Relaxed structures: P4/mbm Nb3Si2(111) on R-3m Sb2Te2Se(0001)

2 cells of Nb3Si2(111) on 7 of Sb2Te2Se(0001), with [01-1] along [10-10]; the film is strained by +0.1% and −4.8% in the plane and +1.9% along its normal. The learned potential PET-MAD placed the film on the substrate, for up to three pairs of terminations. DFT then relaxed up to 6 Å on each side of the interface, with the rest of the substrate held and the rest of the film rigid, and the same atoms of each slab alone.

The interface (60 Nb, 42 Sb, 21 Se, 40 Si and 42 Te atoms), relaxed in r2SCAN+rVV10:
205
Lattice="0 7.273 0 -14.6968 -3.6365 0 0 0 57.6" pbc="T T F"
Te -12.592 -0.001 6.862
Te -8.393 -0.001 6.862
Te -4.194 -0.001 6.862
Te -14.692 3.635 6.862
Te -10.493 3.635 6.862
Te -6.294 3.635 6.862
Te -2.095 3.635 6.862
Sb -12.594 -2.423 8.586
Sb -14.693 1.213 8.586
Sb -10.494 1.213 8.586
Sb -6.295 1.214 8.586
Sb -2.096 1.214 8.586
Sb -8.395 4.85 8.586
Sb -4.195 4.85 8.586
Se -14.691 -1.21 10.382
Se -10.492 -1.21 10.382
Se -6.293 -1.21 10.382
Se -12.591 2.427 10.382
Se -8.392 2.427 10.382
Se -4.193 2.427 10.382
Se -2.094 6.063 10.382
Sb -12.597 0 12.176
Sb -8.398 0 12.176
Sb -4.199 0 12.176
Sb 0 0 12.176
Sb -10.498 3.636 12.176
Sb -6.299 3.636 12.176
Sb -2.099 3.636 12.176
Te -12.597 -2.424 13.91
Te -10.498 1.212 13.91
Te -6.299 1.212 13.91
Te -2.099 1.212 13.91
Te -8.398 4.849 13.91
Te -4.199 4.849 13.91
Te 0 4.849 13.91
Te -10.498 -1.212 17.019
Te -6.299 -1.212 17.019
Te -12.597 2.424 17.019
Te -8.398 2.424 17.019
Te -4.199 2.424 17.019
Te 0 2.424 17.019
Te -2.099 6.061 17.019
Sb -12.597 0 18.754
Sb -8.398 0 18.754
Sb -4.199 0 18.754
Sb 0 0 18.754
Sb -10.498 3.636 18.754
Sb -6.299 3.636 18.754
Sb -2.099 3.636 18.754
Se -12.597 -2.424 20.535
Se -10.498 1.212 20.535
Se -6.299 1.212 20.535
Se -2.099 1.212 20.535
Se -8.398 4.849 20.535
Se -4.199 4.849 20.535
Se 0 4.849 20.535
Sb -10.498 -1.212 22.316
Sb -6.299 -1.212 22.316
Sb -12.597 2.424 22.316
Sb -8.398 2.424 22.316
Sb -4.199 2.424 22.316
Sb 0 2.424 22.316
Sb -2.099 6.061 22.316
Te -12.597 0 24.051
Te -8.398 0 24.051
Te -4.199 0 24.051
Te 0 0 24.051
Te -10.498 3.636 24.051
Te -6.299 3.636 24.051
Te -2.099 3.636 24.051
Te -12.597 -2.424 27.16
Te -10.498 1.212 27.16
Te -6.299 1.212 27.16
Te -2.099 1.212 27.16
Te -8.398 4.849 27.16
Te -4.199 4.849 27.16
Te 0 4.849 27.16
Sb -10.498 -1.212 28.894
Sb -6.299 -1.212 28.894
Sb -12.597 2.424 28.894
Sb -8.398 2.424 28.894
Sb -4.199 2.424 28.894
Sb 0 2.424 28.894
Sb -2.099 6.061 28.894
Se -12.688 -0.047 30.523
Se -8.364 0.013 30.6
Se -6.153 3.62 30.713
Se -14.619 3.654 30.683
Se -2.255 3.754 30.722
Se -4.218 -0.108 30.767
Se -10.433 3.629 30.771
Sb -4.198 4.904 32.02
Sb -8.486 3.962 32.459
Sb -1.321 1.287 32.763
Sb -13.778 -0.477 32.92
Sb -7.777 1.172 33.039
Sb -13.381 3.928 33.181
Sb -10.411 0.049 33.415
Te -10.129 -2.459 34.841
Te -0.892 5.175 35.062
Te -6.262 -1.137 35.484
Te -11.582 1.602 35.522
Te -3.034 1.622 35.497
Te -13.554 -2.049 36.142
Te -7.548 2.41 36.059
Nb -1.056 3.095 37.025
Nb -8.31 4.92 36.995
Si -2.721 5.152 36.964
Si -9.915 -0.365 37.13
Nb -11.203 -2.473 37.716
Nb -7.486 0.215 37.779
Nb -9.89 2.076 37.815
Nb -0.23 5.774 37.761
Nb -12.389 0.092 37.853
Nb -2.551 0.258 37.921
Nb -3.837 3.004 37.855
Nb -5.062 5.574 37.93
Si -12.448 2.65 38.432
Si -5.06 0.829 38.459
Nb -14.044 -2.621 38.9
Nb -6.707 2.806 38.863
Si -14.574 -0.028 39.224
Si -1.747 2.182 39.295
Si -9.129 3.994 39.252
Si -7.208 5.343 39.287
Nb -9.591 -0.781 39.721
Nb -2.265 4.707 39.697
Si -3.882 -0.597 40.001
Si -11.213 1.216 39.952
Nb -11.238 3.704 40.649
Nb -12.483 -0.893 40.667
Nb -6.372 -0.041 40.712
Nb -1.445 0.019 40.685
Nb -13.695 1.793 40.711
Nb -8.784 1.834 40.661
Nb -3.885 1.896 40.678
Nb -5.124 4.566 40.71
Si -13.726 -2.985 41.417
Si -6.383 2.46 41.408
Nb -0.654 2.623 41.684
Nb -8.008 4.43 41.683
Si -10.395 -1.69 42.116
Si -8.506 -0.309 42.118
Si -3.037 3.776 42.126
Si -1.149 5.145 42.114
Nb -10.899 0.841 42.565
Nb -3.551 6.296 42.565
Si -5.175 1.007 42.851
Si -12.524 2.825 42.851
Nb -12.521 -1.965 43.543
Nb -5.173 3.489 43.543
Nb -6.417 -1.102 43.551
Nb -13.765 0.716 43.551
Nb -7.661 1.583 43.556
Nb -2.743 1.624 43.551
Nb -10.091 3.442 43.551
Nb -0.313 7.037 43.556
Si -0.309 2.245 44.252
Si -7.657 4.063 44.252
Nb -9.283 -1.226 44.537
Nb -1.935 4.228 44.537
Si -2.447 -0.523 44.98
Si -11.677 -0.084 44.994
Si -9.795 1.296 44.98
Si -4.329 5.371 44.994
Nb -4.847 0.625 45.416
Nb -12.196 2.444 45.416
Si -13.816 -2.842 45.685
Si -6.467 2.612 45.685
Nb -11.395 -2.215 46.413
Nb -13.835 -0.363 46.406
Nb -7.725 0.52 46.418
Nb -1.597 1.383 46.423
Nb -8.945 3.201 46.423
Nb -4.046 3.24 46.413
Nb -6.486 5.092 46.406
Nb -0.377 5.975 46.418
Si -8.959 -1.601 47.142
Si -1.61 3.854 47.142
Nb -10.588 0.389 47.383
Nb -3.24 5.844 47.383
Si -5.639 -0.282 47.815
Si -3.744 1.085 47.803
Si -12.988 1.537 47.815
Si -11.093 2.903 47.803
Nb -13.523 -3.17 48.218
Nb -6.174 2.285 48.218
Si -0.449 2.429 48.794
Si -7.797 4.247 48.794
Nb -10.344 -2.438 49.202
Nb -7.793 -0.475 49.199
Nb -2.996 3.017 49.202
Nb -0.445 4.98 49.199
Nb -12.667 -0.616 49.271
Nb -1.672 0.262 49.288
Nb -9.021 2.08 49.288
Nb -5.319 4.838 49.271
Si -10.268 0.005 50.097
Nb -4.591 0.256 50.066
Nb -11.939 2.074 50.066
Si -2.919 5.46 50.097
Si -12.401 -2.725 50.742
Si -6.91 1.369 50.726
Si -5.053 2.73 50.742
Si -14.258 3.187 50.726

The strained slab of P4/mbm Nb3Si2(111) alone (60 Nb and 40 Si atoms), relaxed in r2SCAN+rVV10:
100
Lattice="0 7.273 0 -14.6968 -3.6365 0 0 0 26.88" pbc="T T F"
Si -10.005 -0.295 6.537
Si -2.657 5.16 6.537
Nb -1.042 3.1 6.684
Nb -8.389 4.918 6.684
Nb -11.155 -2.425 7.514
Nb -7.604 0.297 7.483
Nb -2.537 0.282 7.53
Nb -9.886 2.1 7.53
Nb -3.807 3.03 7.514
Nb -0.256 5.752 7.483
Nb -12.398 0.112 7.563
Nb -5.05 5.567 7.563
Si -5.101 0.863 7.782
Si -12.449 2.681 7.781
Nb -14.057 -2.61 8.467
Nb -6.708 2.845 8.467
Si -14.58 -0.05 8.863
Si -1.754 2.196 8.913
Si -9.102 4.014 8.913
Si -7.231 5.404 8.864
Nb -9.615 -0.731 9.314
Nb -2.266 4.724 9.314
Si -3.914 -0.542 9.555
Si -11.263 1.277 9.555
Nb -12.493 -0.86 10.255
Nb -6.392 0.007 10.311
Nb -1.463 0.035 10.267
Nb -13.741 1.826 10.31
Nb -8.811 1.854 10.267
Nb -3.899 1.927 10.272
Nb -11.247 3.746 10.271
Nb -5.144 4.595 10.255
Si -13.743 -2.956 11.003
Si -6.394 2.499 11.003
Nb -0.676 2.656 11.288
Nb -8.025 4.475 11.288
Si -10.414 -1.649 11.723
Si -8.525 -0.281 11.727
Si -3.066 3.806 11.723
Si -1.176 5.174 11.727
Nb -10.921 0.876 12.168
Nb -3.573 6.331 12.168
Si -5.197 1.042 12.454
Si -12.545 2.86 12.454
Nb -12.543 -1.931 13.146
Nb -5.194 3.524 13.146
Nb -6.438 -1.067 13.153
Nb -13.787 0.751 13.153
Nb -7.683 1.618 13.159
Nb -2.764 1.659 13.154
Nb -10.113 3.477 13.154
Nb -0.334 7.072 13.159
Si -0.33 2.28 13.854
Si -7.679 4.098 13.854
Nb -9.304 -1.192 14.14
Nb -1.956 4.263 14.14
Si -2.468 -0.488 14.582
Si -11.699 -0.049 14.597
Si -9.816 1.331 14.582
Si -4.35 5.406 14.597
Nb -4.869 0.66 15.019
Nb -12.217 2.478 15.019
Si -13.837 -2.808 15.287
Si -6.489 2.647 15.287
Nb -11.416 -2.18 16.015
Nb -13.856 -0.328 16.009
Nb -7.747 0.556 16.02
Nb -1.618 1.418 16.026
Nb -8.966 3.236 16.026
Nb -4.068 3.275 16.015
Nb -6.508 5.127 16.009
Nb -0.398 6.01 16.02
Si -8.98 -1.566 16.745
Si -1.632 3.889 16.745
Nb -10.61 0.424 16.986
Nb -3.262 5.879 16.986
Si -5.661 -0.246 17.418
Si -3.766 1.12 17.406
Si -13.009 1.572 17.418
Si -11.114 2.938 17.406
Nb -13.544 -3.135 17.821
Nb -6.196 2.32 17.821
Si -0.47 2.464 18.396
Si -7.819 4.282 18.396
Nb -10.366 -2.403 18.804
Nb -7.815 -0.44 18.801
Nb -3.018 3.052 18.804
Nb -0.467 5.015 18.801
Nb -12.689 -0.581 18.874
Nb -1.694 0.297 18.891
Nb -9.042 2.115 18.891
Nb -5.34 4.873 18.874
Si -10.289 0.04 19.699
Nb -4.612 0.291 19.668
Nb -11.961 2.109 19.668
Si -2.941 5.495 19.699
Si -12.423 -2.69 20.344
Si -6.932 1.404 20.329
Si -5.074 2.765 20.344
Si -14.28 3.222 20.329

The interface (60 Nb, 42 Sb, 21 Se, 40 Si and 42 Te atoms), relaxed in r2SCAN+rVV10:
205
Lattice="0 7.273 0 -14.6968 -3.6365 0 0 0 57.6" pbc="T T F"
Te -12.592 -0.001 7.263
Te -8.393 -0.001 7.263
Te -4.194 -0.001 7.263
Te -14.692 3.635 7.263
Te -10.493 3.635 7.263
Te -6.294 3.635 7.263
Te -2.095 3.635 7.263
Sb -12.594 -2.423 8.987
Sb -14.693 1.213 8.987
Sb -10.494 1.213 8.987
Sb -6.295 1.214 8.987
Sb -2.096 1.214 8.987
Sb -8.395 4.85 8.987
Sb -4.195 4.85 8.987
Se -14.691 -1.21 10.783
Se -10.492 -1.21 10.783
Se -6.293 -1.21 10.783
Se -12.591 2.427 10.783
Se -8.392 2.427 10.783
Se -4.193 2.427 10.783
Se -2.094 6.063 10.783
Sb -12.597 0 12.577
Sb -8.398 0 12.577
Sb -4.199 0 12.577
Sb 0 0 12.577
Sb -10.498 3.636 12.577
Sb -6.299 3.636 12.577
Sb -2.099 3.636 12.577
Te -12.597 -2.424 14.311
Te -10.498 1.212 14.311
Te -6.299 1.212 14.311
Te -2.099 1.212 14.311
Te -8.398 4.849 14.311
Te -4.199 4.849 14.311
Te 0 4.849 14.311
Te -10.498 -1.212 17.42
Te -6.299 -1.212 17.42
Te -12.597 2.424 17.42
Te -8.398 2.424 17.42
Te -4.199 2.424 17.42
Te 0 2.424 17.42
Te -2.099 6.061 17.42
Sb -12.597 0 19.155
Sb -8.398 0 19.155
Sb -4.199 0 19.155
Sb 0 0 19.155
Sb -10.498 3.636 19.155
Sb -6.299 3.636 19.155
Sb -2.099 3.636 19.155
Se -12.597 -2.424 20.936
Se -10.498 1.212 20.936
Se -6.299 1.212 20.936
Se -2.099 1.212 20.936
Se -8.398 4.849 20.936
Se -4.199 4.849 20.936
Se 0 4.849 20.936
Sb -10.498 -1.212 22.717
Sb -6.299 -1.212 22.717
Sb -12.597 2.424 22.717
Sb -8.398 2.424 22.717
Sb -4.199 2.424 22.717
Sb 0 2.424 22.717
Sb -2.099 6.061 22.717
Te -12.597 0 24.452
Te -8.398 0 24.452
Te -4.199 0 24.452
Te 0 0 24.452
Te -10.498 3.636 24.452
Te -6.299 3.636 24.452
Te -2.099 3.636 24.452
Te -12.597 -2.424 27.561
Te -10.498 1.212 27.561
Te -6.299 1.212 27.561
Te -2.099 1.212 27.561
Te -8.398 4.849 27.561
Te -4.199 4.849 27.561
Te 0 4.849 27.561
Sb -10.498 -1.212 29.295
Sb -6.299 -1.212 29.295
Sb -12.597 2.424 29.295
Sb -8.398 2.424 29.295
Sb -4.199 2.424 29.295
Sb 0 2.424 29.295
Sb -2.099 6.061 29.295
Se -4.302 -0.069 31.009
Se -14.597 3.629 30.976
Se -6.38 3.602 30.967
Se -2.061 3.599 31.003
Se -8.44 -0.123 31.14
Se -10.408 3.714 31.194
Se -12.594 0.254 31.358
Sb -5.993 1.395 32.645
Sb -14.267 1.739 32.791
Sb -8.491 5.041 32.813
Sb -2.116 1.1 32.907
Sb -10.402 1.705 33.115
Sb -3.905 3.323 33.304
Sb -12.307 3.533 34.349
Te -10.635 -1.131 34.525
Te -6.04 -1.209 34.586
Te -0.409 2.491 34.71
Te -8.109 2.329 34.918
Te -2.227 6.05 35.011
Te -12.99 1.069 35.881
Te -4.285 2.129 35.88
Si -7.839 -1.145 36.501
Si -0.449 0.71 36.589
Nb -10.228 -1.668 37.346
Nb -9.081 0.942 37.261
Nb -1.841 2.779 37.262
Nb -12.801 3.566 37.269
Nb -5.459 5.386 37.296
Nb -2.957 0.166 37.426
Nb -7.86 3.716 37.412
Nb -0.525 5.509 37.381
Si -10.343 3.083 37.857
Si -3.02 4.906 37.998
Nb -11.923 1.132 38.434
Nb -4.595 2.954 38.475
Si -12.482 -1.46 38.556
Si -14.377 -0.114 38.648
Si -5.178 0.328 38.635
Si -7.009 1.722 38.655
Nb -7.537 -0.784 39.176
Nb -0.168 1.056 39.193
Si -9.163 4.511 39.476
Si -1.793 6.343 39.49
Nb -10.41 -0.646 40.14
Nb -9.147 2.034 40.147
Nb -14.05 2.058 40.139
Nb -3.067 1.181 40.168
Nb -6.727 3.874 40.178
Nb -1.784 3.851 40.178
Nb -11.633 3.964 40.17
Nb -4.286 5.78 40.218
Si -11.638 1.462 40.919
Si -4.301 3.28 40.943
Nb -13.246 -0.523 41.155
Nb -5.924 1.298 41.163
Si -13.76 -3.044 41.584
Si -6.427 -1.223 41.598
Si -8.314 0.151 41.593
Si -0.949 1.966 41.605
Nb -1.452 6.72 42.047
Nb -8.811 4.902 42.051
Si -10.434 2.92 42.332
Si -3.086 4.738 42.332
Nb -11.675 -2.244 43.032
Nb -4.327 -0.426 43.032
Nb -10.432 0.438 43.024
Nb -12.92 2.344 43.038
Nb -8.002 2.303 43.032
Nb -3.083 2.256 43.024
Nb -0.653 4.122 43.032
Nb -5.572 4.162 43.038
Si -12.916 -0.136 43.733
Si -5.568 1.682 43.733
Nb -14.542 -2.12 44.018
Nb -7.193 -0.301 44.018
Si -9.588 -1.444 44.475
Si -2.239 0.374 44.475
Si -7.705 4.45 44.461
Si -0.357 6.268 44.461
Nb -10.101 3.306 44.915
Nb -2.753 5.125 44.915
Si -11.724 1.317 45.179
Si -4.375 3.136 45.179
Nb -11.742 -1.182 45.876
Nb -4.394 0.636 45.876
Nb -14.23 0.721 45.898
Nb -9.315 0.684 45.917
Nb -6.882 2.539 45.898
Nb -1.967 2.502 45.917
Nb -12.985 3.398 45.922
Nb -5.637 5.216 45.922
Si -14.254 -1.784 46.601
Si -6.906 0.035 46.601
Nb -8.5 -1.928 46.878
Nb -1.152 -0.109 46.878
Si -9.009 2.836 47.314
Si -10.898 4.207 47.315
Si -1.661 4.654 47.314
Si -3.549 6.025 47.315
Nb -11.41 1.676 47.741
Nb -4.062 3.495 47.741
Si -13.048 -0.322 47.983
Si -5.699 1.496 47.983
Nb -13.06 -2.829 48.705
Nb -5.711 -1.011 48.705
Nb -8.214 0.908 48.725
Nb -0.866 2.727 48.725
Nb -10.597 -0.904 48.764
Nb -3.248 0.914 48.764
Nb -14.258 1.792 48.815
Nb -6.91 3.61 48.815
Si -8.172 -1.545 49.602
Si -0.824 0.273 49.602
Nb -9.837 3.691 49.58
Nb -2.489 5.51 49.58
Si -10.311 1.182 50.294
Si -12.197 2.567 50.275
Si -2.962 3 50.294
Si -4.849 4.385 50.275
Nb -12.676 0.009 50.369
Nb -5.328 1.827 50.369

The strained slab of P4/mbm Nb3Si2(111) alone (60 Nb and 40 Si atoms), relaxed in r2SCAN+rVV10:
100
Lattice="0 7.273 0 -14.6968 -3.6365 0 0 0 28" pbc="T T F"
Si -7.888 -1.183 7.042
Si -0.54 0.635 7.042
Nb -9.075 0.892 7.998
Nb -1.727 2.71 7.998
Nb -12.881 3.631 7.981
Nb -5.533 5.449 7.981
Nb -10.213 -1.621 8.128
Nb -2.865 0.198 8.128
Nb -7.826 3.768 8.113
Nb -0.477 5.586 8.113
Si -10.36 3.076 8.322
Si -3.012 4.894 8.322
Nb -11.936 1.142 9.008
Nb -4.588 2.961 9.008
Si -12.492 -1.44 9.212
Si -14.326 -0.092 9.237
Si -5.143 0.378 9.212
Si -6.978 1.727 9.237
Nb -7.525 -0.795 9.792
Nb -0.177 1.023 9.792
Si -9.183 4.478 10.122
Si -1.834 6.296 10.122
Nb -9.155 2.004 10.749
Nb -1.806 3.823 10.749
Nb -10.412 -0.652 10.763
Nb -3.063 1.166 10.763
Nb -14.069 2.057 10.764
Nb -11.656 3.946 10.793
Nb -6.721 3.875 10.764
Nb -4.308 5.764 10.793
Si -11.657 1.448 11.508
Si -4.309 3.266 11.508
Nb -13.277 -0.538 11.76
Nb -5.928 1.28 11.76
Si -13.772 -3.046 12.207
Si -6.423 -1.227 12.207
Si -8.31 0.144 12.204
Si -0.962 1.962 12.204
Nb -8.808 4.891 12.663
Nb -1.46 6.709 12.663
Si -10.445 2.905 12.934
Si -3.097 4.723 12.934
Nb -11.687 -2.259 13.634
Nb -4.338 -0.441 13.634
Nb -10.443 0.423 13.627
Nb -3.095 2.241 13.627
Nb -12.931 2.329 13.64
Nb -8.013 2.288 13.635
Nb -5.583 4.148 13.64
Nb -0.664 4.107 13.635
Si -12.927 -0.151 14.335
Si -5.579 1.667 14.335
Nb -14.553 -2.135 14.621
Nb -7.205 -0.316 14.621
Si -9.599 -1.459 15.078
Si -2.251 0.359 15.078
Si -7.717 4.435 15.063
Si -0.368 6.253 15.063
Nb -10.112 3.291 15.518
Nb -2.764 5.11 15.518
Si -11.735 1.302 15.782
Si -4.387 3.121 15.782
Nb -11.754 -1.197 16.479
Nb -4.405 0.621 16.479
Nb -14.242 0.706 16.5
Nb -9.327 0.669 16.519
Nb -6.893 2.525 16.5
Nb -1.978 2.487 16.519
Nb -12.996 3.383 16.524
Nb -5.648 5.201 16.524
Si -14.265 -1.798 17.203
Si -6.917 0.02 17.203
Nb -8.511 -1.942 17.48
Nb -1.163 -0.124 17.48
Si -9.021 2.821 17.916
Si -10.909 4.192 17.918
Si -1.672 4.639 17.916
Si -3.561 6.01 17.918
Nb -11.422 1.661 18.343
Nb -4.073 3.48 18.343
Si -13.059 -0.337 18.585
Si -5.711 1.482 18.585
Nb -13.071 -2.844 19.308
Nb -5.723 -1.026 19.308
Nb -8.225 0.893 19.328
Nb -0.877 2.712 19.328
Nb -10.608 -0.919 19.366
Nb -3.259 0.899 19.366
Nb -14.27 1.777 19.417
Nb -6.921 3.595 19.417
Si -8.183 -1.56 20.204
Si -0.835 0.258 20.204
Nb -9.848 3.676 20.182
Nb -2.5 5.495 20.182
Si -10.322 1.167 20.896
Si -12.209 2.552 20.877
Si -2.974 2.985 20.896
Si -4.86 4.37 20.877
Nb -12.687 -0.006 20.971
Nb -5.339 1.812 20.971

The interface (60 Nb, 42 Sb, 21 Se, 40 Si and 42 Te atoms), relaxed in r2SCAN+rVV10:
205
Lattice="0 7.273 0 -14.6968 -3.6365 0 0 0 57.6" pbc="T T F"
Te -12.592 -0.001 7.154
Te -8.393 -0.001 7.154
Te -4.194 -0.001 7.154
Te -14.692 3.635 7.154
Te -10.493 3.635 7.154
Te -6.294 3.635 7.154
Te -2.095 3.635 7.154
Sb -12.594 -2.423 8.877
Sb -14.693 1.213 8.877
Sb -10.494 1.213 8.877
Sb -6.295 1.214 8.877
Sb -2.096 1.214 8.877
Sb -8.395 4.85 8.877
Sb -4.195 4.85 8.877
Se -14.691 -1.21 10.674
Se -10.492 -1.21 10.674
Se -6.293 -1.21 10.674
Se -12.591 2.427 10.674
Se -8.392 2.427 10.674
Se -4.193 2.427 10.674
Se -2.094 6.063 10.674
Sb -12.597 0 12.467
Sb -8.398 0 12.467
Sb -4.199 0 12.467
Sb 0 0 12.467
Sb -10.498 3.636 12.467
Sb -6.299 3.636 12.467
Sb -2.099 3.636 12.467
Te -12.597 -2.424 14.202
Te -10.498 1.212 14.202
Te -6.299 1.212 14.202
Te -2.099 1.212 14.202
Te -8.398 4.849 14.202
Te -4.199 4.849 14.202
Te 0 4.849 14.202
Te -10.498 -1.212 17.311
Te -6.299 -1.212 17.311
Te -12.597 2.424 17.311
Te -8.398 2.424 17.311
Te -4.199 2.424 17.311
Te 0 2.424 17.311
Te -2.099 6.061 17.311
Sb -12.597 0 19.045
Sb -8.398 0 19.045
Sb -4.199 0 19.045
Sb 0 0 19.045
Sb -10.498 3.636 19.045
Sb -6.299 3.636 19.045
Sb -2.099 3.636 19.045
Se -12.597 -2.424 20.826
Se -10.498 1.212 20.826
Se -6.299 1.212 20.826
Se -2.099 1.212 20.826
Se -8.398 4.849 20.826
Se -4.199 4.849 20.826
Se 0 4.849 20.826
Sb -10.498 -1.212 22.608
Sb -6.299 -1.212 22.608
Sb -12.597 2.424 22.608
Sb -8.398 2.424 22.608
Sb -4.199 2.424 22.608
Sb 0 2.424 22.608
Sb -2.099 6.061 22.608
Te -12.597 0 24.342
Te -8.398 0 24.342
Te -4.199 0 24.342
Te 0 0 24.342
Te -10.498 3.636 24.342
Te -6.299 3.636 24.342
Te -2.099 3.636 24.342
Te -12.597 -2.424 27.451
Te -10.498 1.212 27.451
Te -6.299 1.212 27.451
Te -2.099 1.212 27.451
Te -8.398 4.849 27.451
Te -4.199 4.849 27.451
Te 0 4.849 27.451
Sb -10.498 -1.212 29.186
Sb -6.299 -1.212 29.186
Sb -12.597 2.424 29.186
Sb -8.398 2.424 29.186
Sb -4.199 2.424 29.186
Sb 0 2.424 29.186
Sb -2.099 6.061 29.186
Se -12.607 0.021 30.836
Se -8.453 0.085 30.945
Se -10.508 3.591 30.909
Se -2.083 3.674 30.881
Se -6.347 3.635 30.98
Se -0.032 7.201 30.986
Se -4.194 -0.145 31.059
Sb -10.186 1.284 32.63
Sb -8.219 4.647 32.622
Sb -4.18 5.024 32.608
Sb -14.448 0.761 32.712
Sb -1.439 1.141 32.861
Sb -13.412 -2.15 33.804
Te -6.395 -0.928 34.158
Sb -7.929 2.226 34.183
Te -1.956 5.991 34.228
Te -10.133 -0.98 34.626
Te -12.815 2.221 34.726
Te -4.225 0.885 35.9
Te -1.195 3.065 35.887
Te -9.756 3.377 36.107
Si -13.289 -1.637 36.439
Si -11.379 -0.136 36.655
Si -5.771 3.814 36.698
Si -3.821 5.03 36.722
Nb -6.15 -0.938 37.148
Nb -13.695 0.912 37.225
Si -7.927 1.022 37.332
Si -0.669 6.619 37.342
Nb -9.227 -1.039 37.985
Nb -12.915 3.576 38.027
Nb -5.558 1.714 38.174
Nb -0.546 1.723 38.248
Nb -7.879 3.501 38.205
Nb -1.826 4.484 38.224
Nb -3.087 -0.221 38.256
Nb -10.363 1.584 38.251
Si -3.081 2.324 38.783
Si -10.47 4.145 38.826
Nb -12.063 -1.168 39.139
Nb -4.718 4.281 39.181
Si -12.576 1.419 39.524
Si -7.151 5.494 39.492
Si -5.247 -0.446 39.599
Si -14.439 0.024 39.604
Nb -7.624 0.697 40.026
Nb -0.244 6.192 40.019
Si -1.893 0.878 40.328
Si -9.23 2.693 40.309
Nb -14.154 -2.135 41.011
Nb -9.241 -2.087 40.984
Nb -10.493 0.577 40.986
Nb -4.373 1.437 41.041
Nb -11.72 3.251 41.022
Nb -6.82 3.332 40.985
Nb -1.892 3.371 41.003
Nb -3.136 6.037 41.013
Si -11.739 -1.517 41.698
Si -4.401 3.94 41.723
Nb -6.027 -1.36 41.988
Nb -13.363 0.465 41.983
Si -8.402 -0.204 42.442
Si -6.519 1.176 42.428
Si -13.868 2.994 42.428
Si -1.053 5.251 42.442
Nb -1.566 0.501 42.883
Nb -8.915 2.319 42.883
Si -3.191 2.484 43.168
Si -10.539 4.303 43.168
Nb -13.025 -2.394 43.874
Nb -10.537 -0.488 43.86
Nb -4.432 0.376 43.868
Nb -11.78 2.194 43.868
Nb -5.677 3.06 43.874
Nb -0.758 3.101 43.869
Nb -8.107 4.919 43.869
Nb -3.188 4.967 43.86
Si -13.021 0.086 44.569
Si -5.673 5.541 44.569
Nb -7.298 0.251 44.854
Nb -14.647 2.069 44.854
Si -2.352 -0.399 45.302
Si -0.477 0.96 45.296
Si -9.701 1.419 45.302
Si -7.825 2.779 45.296
Nb -2.871 2.11 45.725
Nb -10.219 3.929 45.725
Si -11.836 -1.358 46.005
Si -4.487 4.097 46.005
Nb -14.314 -0.774 46.739
Nb -9.419 -0.721 46.73
Nb -4.496 -0.698 46.729
Nb -11.845 1.121 46.729
Nb -5.745 2.004 46.741
Nb -13.094 3.822 46.741
Nb -6.965 4.681 46.739
Nb -2.071 4.734 46.73
Si -6.97 -0.129 47.465
Si -14.318 1.689 47.465
Nb -1.266 0.049 47.719
Nb -8.615 1.867 47.719
Si -3.661 1.209 48.125
Si -1.783 2.581 48.073
Si -11.009 3.027 48.125
Si -9.131 4.4 48.073
Nb -11.53 -1.703 48.524
Nb -4.181 3.752 48.524
Si -13.137 0.281 49.184
Si -5.788 5.736 49.184
Nb -14.446 -1.899 49.488
Nb -8.364 -0.953 49.469
Nb -10.631 0.895 49.534
Nb -5.833 1.044 49.457
Nb -13.181 2.862 49.457
Nb -7.098 3.556 49.488
Nb -1.015 4.502 49.469
Nb -3.283 6.35 49.534
Nb -2.536 1.731 50.3
Nb -9.885 3.549 50.3
Si -8.245 1.453 50.486
Si -0.897 6.908 50.486
